Relaxed structures from a DFT study of SiHF2 adsorbed on Mo(111)

They can include metastable forms and reference structures, such as a clean host or a free molecule. Learned potentials proposed many of the starting structures, and made any amorphous part.

A slab (F2HMo84Si), relaxed in rev-vdW-DF2 with the first 42 atoms held:
88
Lattice="11.7814 0 0 -5.8907 10.203 0 0 0 25" pbc="T T F"
Mo 9.257 0.486 6
Mo 1.683 1.943 6
Mo 5.891 3.401 6
Mo -1.683 4.859 6
Mo 2.525 6.316 6
Mo 6.732 7.774 6
Mo -0.841 9.231 6
Mo 6.732 0.972 6.909
Mo -0.841 2.429 6.909
Mo 3.366 3.887 6.909
Mo 7.574 5.344 6.909
Mo 0 6.802 6.909
Mo 4.208 8.26 6.909
Mo -3.366 9.717 6.909
Mo 0 0 7.818
Mo 4.208 1.458 7.818
Mo 8.415 2.915 7.818
Mo 0.842 4.373 7.818
Mo 5.049 5.83 7.818
Mo -2.525 7.288 7.818
Mo 1.683 8.745 7.818
Mo 9.257 0.486 8.727
Mo 1.683 1.943 8.727
Mo 5.891 3.401 8.727
Mo -1.683 4.859 8.727
Mo 2.525 6.316 8.727
Mo 6.732 7.774 8.727
Mo -0.841 9.231 8.727
Mo 6.732 0.972 9.636
Mo -0.841 2.429 9.636
Mo 3.366 3.887 9.636
Mo 7.574 5.344 9.636
Mo 0 6.802 9.636
Mo 4.208 8.26 9.636
Mo -3.366 9.717 9.636
Mo 0 0 10.545
Mo 4.208 1.458 10.545
Mo 8.415 2.915 10.545
Mo 0.842 4.373 10.545
Mo 5.049 5.83 10.545
Mo -2.525 7.288 10.545
Mo 1.683 8.745 10.545
Mo 9.257 0.485 11.466
Mo 1.683 1.945 11.466
Mo 5.89 3.4 11.468
Mo -1.685 4.861 11.465
Mo 2.524 6.314 11.468
Mo 6.733 7.773 11.464
Mo -0.841 9.234 11.466
Mo 6.727 0.968 12.396
Mo -0.845 2.421 12.392
Mo 3.366 3.879 12.409
Mo 7.576 5.341 12.394
Mo -0.003 6.801 12.406
Mo 4.205 8.256 12.407
Mo -3.369 9.714 12.401
Mo 4.201 1.464 13.289
Mo 8.409 2.912 13.289
Mo 0.828 4.37 13.279
Mo 5.05 5.832 13.281
Mo -2.523 7.287 13.291
Mo 1.679 8.741 13.27
Mo 5.88 10.198 13.289
Mo 9.223 0.475 14.287
Mo 1.66 1.944 14.289
Mo 5.887 3.422 14.296
Mo -1.678 4.843 14.286
Mo 2.521 6.307 14.267
Mo 6.738 7.76 14.284
Mo -0.835 9.248 14.29
Mo 6.723 0.975 15.025
Mo -0.854 2.418 15.018
Mo 3.36 3.865 15.027
Mo 7.575 5.342 15.022
Mo -0.041 6.809 15.027
Mo 4.225 8.283 15.024
Mo -3.372 9.714 15.017
Mo 4.187 1.464 15.743
Mo 8.405 2.912 15.741
Mo -2.528 7.295 15.748
Mo 5.876 10.199 15.747
Mo 0.783 4.317 15.786
Mo 5.11 5.815 15.785
Mo 1.654 8.775 15.826
Si 2.454 6.472 16.733
H 1.972 7.841 17.48
F 1.521 5.424 17.718
F 3.841 6.234 17.712

A slab (F2HMo84Si), relaxed in rev-vdW-DF2 with the first 42 atoms held:
88
Lattice="11.7814 0 0 -5.8907 10.203 0 0 0 25" pbc="T T F"
Mo 9.257 0.486 6
Mo 1.683 1.943 6
Mo 5.891 3.401 6
Mo -1.683 4.859 6
Mo 2.525 6.316 6
Mo 6.732 7.774 6
Mo -0.841 9.231 6
Mo 6.732 0.972 6.909
Mo -0.841 2.429 6.909
Mo 3.366 3.887 6.909
Mo 7.574 5.344 6.909
Mo 0 6.802 6.909
Mo 4.208 8.26 6.909
Mo -3.366 9.717 6.909
Mo 0 0 7.818
Mo 4.208 1.458 7.818
Mo 8.415 2.915 7.818
Mo 0.842 4.373 7.818
Mo 5.049 5.83 7.818
Mo -2.525 7.288 7.818
Mo 1.683 8.745 7.818
Mo 9.257 0.486 8.727
Mo 1.683 1.943 8.727
Mo 5.891 3.401 8.727
Mo -1.683 4.859 8.727
Mo 2.525 6.316 8.727
Mo 6.732 7.774 8.727
Mo -0.841 9.231 8.727
Mo 6.732 0.972 9.636
Mo -0.841 2.429 9.636
Mo 3.366 3.887 9.636
Mo 7.574 5.344 9.636
Mo 0 6.802 9.636
Mo 4.208 8.26 9.636
Mo -3.366 9.717 9.636
Mo 0 0 10.545
Mo 4.208 1.458 10.545
Mo 8.415 2.915 10.545
Mo 0.842 4.373 10.545
Mo 5.049 5.83 10.545
Mo -2.525 7.288 10.545
Mo 1.683 8.745 10.545
Mo 9.259 0.487 11.469
Mo 1.682 1.943 11.467
Mo 5.888 3.402 11.468
Mo -1.687 4.857 11.468
Mo 2.527 6.318 11.465
Mo 6.733 7.774 11.466
Mo -0.84 9.233 11.466
Mo -0.002 6.801 12.32
Mo 6.733 0.967 12.402
Mo -0.836 2.428 12.397
Mo 3.356 3.879 12.4
Mo 7.574 5.344 12.401
Mo 4.204 8.256 12.402
Mo -3.37 9.704 12.4
Mo 4.197 1.458 13.295
Mo 8.412 2.912 13.296
Mo 0.829 4.391 13.289
Mo 5.044 5.823 13.295
Mo -2.513 7.282 13.293
Mo 1.677 8.741 13.294
Mo 5.887 10.201 13.296
Mo -1.683 4.856 14.25
Mo 9.245 0.477 14.293
Mo 1.673 1.953 14.284
Mo 5.881 3.397 14.287
Mo 2.52 6.295 14.257
Mo 6.742 7.768 14.284
Mo -0.865 9.242 14.256
Mo 6.72 0.958 15.026
Mo -0.84 2.436 15.034
Mo 3.34 3.881 15.038
Mo 7.583 5.349 15.024
Mo 0.008 6.821 14.997
Mo 4.194 8.245 15.021
Mo -3.37 9.691 15.031
Mo 4.19 1.457 15.746
Mo 8.4 2.902 15.742
Mo 5.043 5.828 15.743
Mo 5.887 10.195 15.743
Mo -2.561 7.269 15.817
Mo 1.671 8.739 15.766
Mo 0.837 4.254 15.863
Si -0.134 6.3 17.364
H 0.18 4.736 17.643
F -1.713 6.4 17.943
F 0.658 6.937 18.627
